Relaxed point defects in HfSc2N3 (P-3m1)

Each is one defect in a periodic cell, named by the atoms that it adds and removes. Nearby atoms may have rearranged, and its site needn't be the most stable one. Unless it was free, the lattice is the bulk crystal's, which may come from another functional.

O in place of one N atom (Hf18N53OSc36), relaxed in r2SCAN:
108
Lattice="-9.557 0 0 4.7785 -8.2766 0 0 0 15.6264" pbc="T T T"
N -4.776 -8.275 0.001
N -1.591 -8.275 0.001
N 1.595 -8.275 0.001
N -6.369 -5.517 0.001
N -3.184 -5.517 0.001
N 0.002 -5.517 0.002
N -7.962 -2.757 0.001
N -4.776 -2.758 0
N -1.59 -2.757 0.001
Hf -4.777 -6.44 1.317
Hf -1.587 -6.434 1.321
Hf 1.592 -6.434 1.321
Hf -6.368 -3.676 1.319
Hf -3.185 -3.676 1.319
Hf 0.003 -3.681 1.321
Hf -7.965 -0.917 1.317
Hf -4.776 -0.921 1.319
Hf -1.588 -0.917 1.317
N -3.183 -7.356 2.58
N 0.002 -7.356 2.584
N 3.188 -7.355 2.58
N -4.776 -4.598 2.582
N -1.591 -4.597 2.584
N 1.595 -4.597 2.584
N -6.37 -1.837 2.582
N -3.183 -1.838 2.583
N 0.003 -1.838 2.58
Sc -4.776 -8.275 3.966
Sc -6.369 -5.512 3.957
Sc -3.184 -5.512 3.957
Sc 0.002 -5.516 3.961
Sc -7.958 -2.759 3.957
Sc -4.776 -2.757 3.966
Sc -1.595 -2.759 3.957
Sc -6.366 -0.001 3.957
Sc -3.187 -0.001 3.957
N -4.776 -6.446 5.215
N -1.597 -6.44 5.211
N 1.602 -6.44 5.211
N -6.369 -3.677 5.201
N -3.183 -3.678 5.201
N 0.002 -3.67 5.211
N -7.971 -0.914 5.215
N -4.776 -0.918 5.201
N -1.582 -0.913 5.215
Sc 0.003 -7.355 6.529
Sc -3.153 -7.338 6.504
Sc 3.158 -7.338 6.503
Sc -4.776 -4.597 6.528
Sc -1.59 -4.597 6.528
Sc 1.595 -4.597 6.529
Sc 0.003 -1.873 6.503
Sc -6.369 -1.838 6.528
Sc -3.183 -1.838 6.528
O -4.775 -8.275 7.815
N -1.605 -8.275 7.814
N 1.61 -8.275 7.814
N -6.362 -5.529 7.814
N -3.191 -5.53 7.814
N 0.002 -5.516 7.814
N -4.776 -2.758 7.815
N -7.969 -2.745 7.814
N -1.583 -2.745 7.814
Sc -4.776 -6.401 9.125
Sc -1.59 -6.436 9.1
Sc 1.595 -6.436 9.1
Sc -6.368 -3.677 9.1
Sc -3.184 -3.677 9.099
Sc 0.002 -3.677 9.1
Sc -7.932 -0.935 9.124
Sc -4.776 -0.919 9.099
Sc -1.62 -0.936 9.125
N -3.192 -7.361 10.413
N 0.002 -7.356 10.427
N 3.197 -7.361 10.413
N -4.776 -4.604 10.417
N -1.591 -4.597 10.427
N 1.596 -4.596 10.427
N -6.375 -1.834 10.417
N -3.177 -1.834 10.417
N 0.002 -1.828 10.413
Sc -4.776 -8.275 11.662
Sc -1.587 -8.273 11.671
Sc 1.592 -8.273 11.671
Sc -3.179 -5.515 11.671
Sc 0.002 -5.516 11.662
Sc 3.184 -5.515 11.671
Sc -4.776 -2.758 11.667
Sc -1.59 -2.762 11.671
Sc 1.594 -2.762 11.671
N -4.776 -6.436 13.048
N -1.592 -6.437 13.046
N 1.596 -6.436 13.045
N -6.369 -3.677 13.044
N -3.184 -3.677 13.044
N 0.002 -3.677 13.045
N -7.961 -0.918 13.048
N -4.777 -0.919 13.044
N -1.591 -0.919 13.048
Hf -3.187 -7.357 14.311
Hf 0.003 -7.353 14.309
Hf 3.191 -7.358 14.311
Hf -4.776 -4.593 14.307
Hf -1.588 -4.598 14.309
Hf 1.593 -4.598 14.309
Hf -6.365 -1.84 14.307
Hf -3.187 -1.84 14.307
Hf 0.002 -1.835 14.311
